Hexagonal Ca2Y2CBi2 from first principles

This crystal was modelled from Ca2Y2CAs2 (P-6m2; itself a randomly generated crystal) by replacing As by Bi.

How was it computed?
PBEsol: plane-wave DFT (GPAW), gave the structure
PET-MAD-S 1.6: machine-learned potential, relaxed for itself

Computing times, on virtual CPUs of a shared server
Method | k-points | One run
PBEsol (GPAW) | 10×10×3 | 2.4 min on 2 CPUs
r2SCAN (VASP) | 10×10×3 | not given
PET-MAD-S 1.6 | n/a | under 1 s on 1 CPU
One run is the wall time to compute the 7-atom cell from scratch, at fixed geometry with those k-points, plus any analysis of its bands, orbitals and charges, which differs between methods.

The density of states is a broadened average over interpolated bands, and can be 20% or more from the value at the Fermi level itself. The orbitals' densities at the program's own Fermi level add up to more than the PBEsol density of states. Two such values in three are over 10% too low, and some by half. The formation energy's elemental references include diamond-cubic C.

Where are the atoms?
{"space_group": "P-6m2 (No. 187)", "abc_angstrom": [4.37, 4.37, 12.382], "angles": [90, 90, 120], "sites": [["C", "1e", 0.6667, 0.3333, 0], ["Ca", "2i", 0.6667, 0.3333, 0.2003], ["Bi", "2h", 0.3333, 0.6667, 0.3473], ["Y", "1c", 0.3333, 0.6667, 0], ["Y", "1f", 0.6667, 0.3333, 0.5]]}

What does the calculation predict?
Property | PBEsol | PET-MAD-S 1.6
Formation energy (eV/atom) | −0.358 | −0.516
Volume per atom (Å³) | 29.26 | 30.16
Bulk modulus (GPa) | n/a | 48
Density of states at E_F (states/eV per atom) | 0.13 | n/a

It has no band gap in PBEsol, and the states at the Fermi level are mainly Bi p and Y d.

What is known of its stability?
At 0 K, PET-MAD-S 1.6 finds no imaginary vibration in a supercell of 28 atoms.